Relaxed surfaces of La2Ba2Cu13 (R-3m)

Miller indices refer to the conventional cell with roughly a = 5.1 Å, c = 46.7 Å. A slab's termination, or an adsorbate's site, needn't be the most stable one. Unless it was free, the lattice is the bulk crystal's, which may come from another functional.

A (0001) slab (2 Ba, 13 Cu and 2 La atoms), relaxed in r2SCAN:
17
Lattice="5.0507 0 0 -2.5253 4.374 0 0 0 28.4936" pbc="T T F"
Ba 0 0 8.024
Cu 2.525 0 10.149
Cu -1.263 2.187 10.149
Cu 1.263 2.187 10.149
La 0 0 12.137
Cu 2.525 1.458 12.211
Cu 0 2.916 12.211
Cu 2.525 0 14.247
Cu -1.263 2.187 14.247
Cu 1.263 2.187 14.247
Cu 2.525 1.458 16.283
Cu 0 2.916 16.282
La 0 0 16.357
Cu 2.525 0 18.344
Cu -1.263 2.187 18.344
Cu 1.263 2.187 18.344
Ba 0 0 20.47

A (0001) slab with H added as an adsorbate (6 Ba, 39 Cu, 1 H and 6 La atoms), relaxed in r2SCAN with the first 30 atoms held:
52
Lattice="0 8.748 0 -7.576 4.374 0 0 0 28.4936" pbc="T T F"
Ba 0 0 6.775
Ba -2.525 4.374 6.775
Ba -5.051 8.748 6.775
Cu -3.788 2.187 8.9
Cu -1.263 2.187 8.9
Cu -5.051 4.374 8.9
Cu 0 4.374 8.9
Cu -6.313 6.561 8.9
Cu -3.788 6.561 8.9
Cu -1.263 6.561 8.9
Cu -2.525 8.748 8.9
Cu -6.313 10.935 8.9
La 0 0 10.888
La -2.525 4.374 10.888
La -5.051 8.748 10.888
Cu -2.525 1.458 10.961
Cu -5.051 2.916 10.961
Cu 0 2.916 10.961
Cu -5.051 5.832 10.961
Cu 0 5.832 10.961
Cu -2.525 7.29 10.961
Cu -3.788 2.187 12.997
Cu -1.263 2.187 12.997
Cu -5.051 4.374 12.997
Cu 0 4.374 12.997
Cu -6.313 6.561 12.997
Cu -3.788 6.561 12.997
Cu -1.263 6.561 12.997
Cu -2.525 8.748 12.997
Cu -6.313 10.935 12.997
Cu -5.051 2.916 15.048
Cu 0 2.916 14.983
Cu -5.03 5.82 15.02
Cu 0 5.856 15.02
Cu -2.525 7.29 15.048
Cu -2.546 10.194 15.02
La -2.531 4.377 15.139
La 0 8.742 15.139
La -5.045 8.751 15.139
Cu -1.267 2.185 17.008
Cu 0 4.379 17.008
Cu -6.309 6.559 17.008
Cu -5.039 4.375 17.13
Cu -3.783 6.55 17.13
Cu -1.256 6.571 17.13
Cu -2.538 8.749 17.13
Cu -6.32 10.945 17.13
Cu -3.793 10.924 17.13
Ba 0 0.355 19.338
Ba -2.218 4.196 19.338
Ba -5.358 8.57 19.338
H 0 2.916 20.437

A (0001) slab with H added as an adsorbate (6 Ba, 39 Cu, 1 H and 6 La atoms), relaxed in r2SCAN with the first 30 atoms held:
52
Lattice="0 8.748 0 -7.576 4.374 0 0 0 28.4936" pbc="T T F"
Ba 0 0 6.775
Ba -2.525 4.374 6.775
Ba -5.051 8.748 6.775
Cu -3.788 2.187 8.9
Cu -1.263 2.187 8.9
Cu -5.051 4.374 8.9
Cu 0 4.374 8.9
Cu -6.313 6.561 8.9
Cu -3.788 6.561 8.9
Cu -1.263 6.561 8.9
Cu -2.525 8.748 8.9
Cu -6.313 10.935 8.9
La 0 0 10.888
La -2.525 4.374 10.888
La -5.051 8.748 10.888
Cu -2.525 1.458 10.961
Cu -5.051 2.916 10.961
Cu 0 2.916 10.961
Cu -5.051 5.832 10.961
Cu 0 5.832 10.961
Cu -2.525 7.29 10.961
Cu -3.788 2.187 12.997
Cu -1.263 2.187 12.997
Cu -5.051 4.374 12.997
Cu 0 4.374 12.997
Cu -6.313 6.561 12.997
Cu -3.788 6.561 12.997
Cu -1.263 6.561 12.997
Cu -2.525 8.748 12.997
Cu -6.313 10.935 12.997
Cu -0.014 2.917 15.006
Cu -5.043 5.821 15.006
Cu -2.522 7.293 15.033
Cu -7.575 10.211 15.033
Cu -2.533 10.194 15.033
Cu -5.057 11.652 15.033
La -2.528 4.37 15.121
La -5.051 8.747 15.144
La -0.005 8.74 15.145
Cu -6.318 6.553 17.01
Cu -1.271 2.184 17.076
Cu -5.049 4.365 17.076
Cu -0.012 4.368 17.075
Cu -3.787 6.548 17.075
Cu -1.263 6.561 17.112
Cu -2.529 8.74 17.125
Cu -6.318 10.928 17.125
Cu -3.798 10.918 17.108
Ba -2.536 4.356 19.206
Ba -7.433 4.621 19.364
Ba -5.206 8.479 19.362
H -6.321 6.549 20.705

A (0001) slab with CH3 added as an adsorbate (6 Ba, 1 C, 39 Cu, 3 H and 6 La atoms), relaxed in r2SCAN with the first 30 atoms held:
55
Lattice="0 8.748 0 -7.576 4.374 0 0 0 28.4936" pbc="T T F"
Ba 0 0 6.775
Ba -2.525 4.374 6.775
Ba -5.051 8.748 6.775
Cu -3.788 2.187 8.9
Cu -1.263 2.187 8.9
Cu -5.051 4.374 8.9
Cu 0 4.374 8.9
Cu -6.313 6.561 8.9
Cu -3.788 6.561 8.9
Cu -1.263 6.561 8.9
Cu -2.525 8.748 8.9
Cu -6.313 10.935 8.9
La 0 0 10.888
La -2.525 4.374 10.888
La -5.051 8.748 10.888
Cu -2.525 1.458 10.961
Cu -5.051 2.916 10.961
Cu 0 2.916 10.961
Cu -5.051 5.832 10.961
Cu 0 5.832 10.961
Cu -2.525 7.29 10.961
Cu -3.788 2.187 12.997
Cu -1.263 2.187 12.997
Cu -5.051 4.374 12.997
Cu 0 4.374 12.997
Cu -6.313 6.561 12.997
Cu -3.788 6.561 12.997
Cu -1.263 6.561 12.997
Cu -2.525 8.748 12.997
Cu -6.313 10.935 12.997
Cu -2.523 1.464 15.032
Cu -5.048 2.921 15.033
Cu -0.004 2.912 15.033
Cu -5.054 5.827 15.032
Cu -2.535 7.295 15.004
Cu -7.567 10.2 15.005
La -7.573 4.379 15.138
La -2.529 4.369 15.139
La -5.052 8.748 15.125
Cu -1.261 6.564 17.005
Cu -3.781 2.202 17.108
Cu -1.265 2.191 17.121
Cu -5.05 4.375 17.121
Cu -6.32 6.551 17.104
Cu -3.79 6.567 17.072
Cu -7.572 8.75 17.076
Cu -2.53 8.749 17.071
Cu -6.312 10.933 17.075
Ba -5.044 8.746 19.19
Ba -2.366 4.668 19.365
Ba -0.167 8.485 19.365
C -1.31 6.541 21.264
H -0.779 5.612 21.559
H -2.343 6.399 21.641
H -0.9 7.287 21.97

A (0001) slab with CH3 added as an adsorbate (6 Ba, 1 C, 39 Cu, 3 H and 6 La atoms), relaxed in r2SCAN with the first 30 atoms held:
55
Lattice="0 8.748 0 -7.576 4.374 0 0 0 28.4936" pbc="T T F"
Ba 0 0 6.775
Ba -2.525 4.374 6.775
Ba -5.051 8.748 6.775
Cu -3.788 2.187 8.9
Cu -1.263 2.187 8.9
Cu -5.051 4.374 8.9
Cu 0 4.374 8.9
Cu -6.313 6.561 8.9
Cu -3.788 6.561 8.9
Cu -1.263 6.561 8.9
Cu -2.525 8.748 8.9
Cu -6.313 10.935 8.9
La 0 0 10.888
La -2.525 4.374 10.888
La -5.051 8.748 10.888
Cu -2.525 1.458 10.961
Cu -5.051 2.916 10.961
Cu 0 2.916 10.961
Cu -5.051 5.832 10.961
Cu 0 5.832 10.961
Cu -2.525 7.29 10.961
Cu -3.788 2.187 12.997
Cu -1.263 2.187 12.997
Cu -5.051 4.374 12.997
Cu 0 4.374 12.997
Cu -6.313 6.561 12.997
Cu -3.788 6.561 12.997
Cu -1.263 6.561 12.997
Cu -2.525 8.748 12.997
Cu -6.313 10.935 12.997
Cu -2.525 1.458 14.987
Cu -5.065 2.924 15.017
Cu -5.051 5.832 15.045
Cu 0 5.832 15.044
Cu -7.562 7.298 15.017
Cu -2.526 7.274 15.017
La -7.569 4.369 15.14
La -2.525 4.383 15.14
La -5.058 8.744 15.14
Cu -3.792 2.19 17.006
Cu -1.258 2.189 17.006
Cu -2.526 8.743 17.006
Cu -5.065 4.373 17.123
Cu -3.78 6.549 17.123
Cu -1.271 6.549 17.121
Cu -6.307 6.574 17.123
Cu -7.561 8.747 17.121
Cu -6.32 10.949 17.121
Ba -0.299 0.172 19.321
Ba -2.525 4.029 19.321
Ba -4.752 8.921 19.321
C -2.525 1.458 20.968
H -1.66 1.962 21.447
H -2.522 9.205 21.447
H -3.394 10.703 21.447

A (0001) slab with CH3 added as an adsorbate (6 Ba, 1 C, 39 Cu, 3 H and 6 La atoms), relaxed in r2SCAN with the first 30 atoms held:
55
Lattice="0 8.748 0 -7.576 4.374 0 0 0 28.4936" pbc="T T F"
Ba 0 0 6.775
Ba -2.525 4.374 6.775
Ba -5.051 8.748 6.775
Cu -3.788 2.187 8.9
Cu -1.263 2.187 8.9
Cu -5.051 4.374 8.9
Cu 0 4.374 8.9
Cu -6.313 6.561 8.9
Cu -3.788 6.561 8.9
Cu -1.263 6.561 8.9
Cu -2.525 8.748 8.9
Cu -6.313 10.935 8.9
La 0 0 10.888
La -2.525 4.374 10.888
La -5.051 8.748 10.888
Cu -2.525 1.458 10.961
Cu -5.051 2.916 10.961
Cu 0 2.916 10.961
Cu -5.051 5.832 10.961
Cu 0 5.832 10.961
Cu -2.525 7.29 10.961
Cu -3.788 2.187 12.997
Cu -1.263 2.187 12.997
Cu -5.051 4.374 12.997
Cu 0 4.374 12.997
Cu -6.313 6.561 12.997
Cu -3.788 6.561 12.997
Cu -1.263 6.561 12.997
Cu -2.525 8.748 12.997
Cu -6.313 10.935 12.997
Cu -2.524 1.457 15.027
Cu -5.052 2.917 15.027
Cu 0 2.914 15.027
Cu -5.052 5.831 15.027
Cu 0 5.834 15.027
Cu -2.524 7.291 15.027
La -2.525 4.374 15.1
La -5.051 8.748 15.099
La 0 0 15.151
Cu -3.788 2.187 17.092
Cu -1.276 2.21 17.08
Cu -5.024 4.374 17.08
Cu 0 4.374 17.092
Cu -1.276 6.538 17.08
Cu -6.3 6.583 17.078
Cu -3.788 6.561 17.092
Cu -2.551 8.748 17.078
Cu -6.3 10.913 17.078
Ba -2.525 4.374 19.21
Ba -5.051 8.748 19.206
Ba 0 0 19.332
C 0 0 22.05
H -0.506 0.876 22.487
H -6.564 4.374 22.487
H -0.506 7.872 22.487

A (0001) slab (6 Ba, 39 Cu and 6 La atoms), relaxed in r2SCAN with the first 30 atoms held:
51
Lattice="0 8.748 0 -7.576 4.374 0 0 0 28.4936" pbc="T T F"
Ba 0 0 6.775
Ba -2.525 4.374 6.775
Ba -5.051 8.748 6.775
Cu -3.788 2.187 8.9
Cu -1.263 2.187 8.9
Cu -5.051 4.374 8.9
Cu 0 4.374 8.9
Cu -6.313 6.561 8.9
Cu -3.788 6.561 8.9
Cu -1.263 6.561 8.9
Cu -2.525 8.748 8.9
Cu -6.313 10.935 8.9
La 0 0 10.888
La -2.525 4.374 10.888
La -5.051 8.748 10.888
Cu -2.525 1.458 10.961
Cu -5.051 2.916 10.961
Cu 0 2.916 10.961
Cu -5.051 5.832 10.961
Cu 0 5.832 10.961
Cu -2.525 7.29 10.961
Cu -3.788 2.187 12.997
Cu -1.263 2.187 12.997
Cu -5.051 4.374 12.997
Cu 0 4.374 12.997
Cu -6.313 6.561 12.997
Cu -3.788 6.561 12.997
Cu -1.263 6.561 12.997
Cu -2.525 8.748 12.997
Cu -6.313 10.935 12.997
Cu -2.525 1.458 15.025
Cu -5.05 2.916 15.024
Cu 0 2.916 15.024
Cu -5.051 5.832 15.023
Cu 0 5.832 15.023
Cu -2.525 7.29 15.024
La 0 0 15.117
La -2.525 4.374 15.117
La -5.051 8.748 15.117
Cu -3.788 2.187 17.085
Cu -1.263 2.187 17.085
Cu -5.05 4.374 17.083
Cu 0 4.374 17.083
Cu -6.314 6.561 17.083
Cu -3.788 6.561 17.083
Cu -1.262 6.561 17.083
Cu -2.525 8.748 17.085
Cu -6.313 10.935 17.083
Ba -7.574 4.373 19.21
Ba -2.525 4.376 19.21
Ba -5.052 8.747 19.21
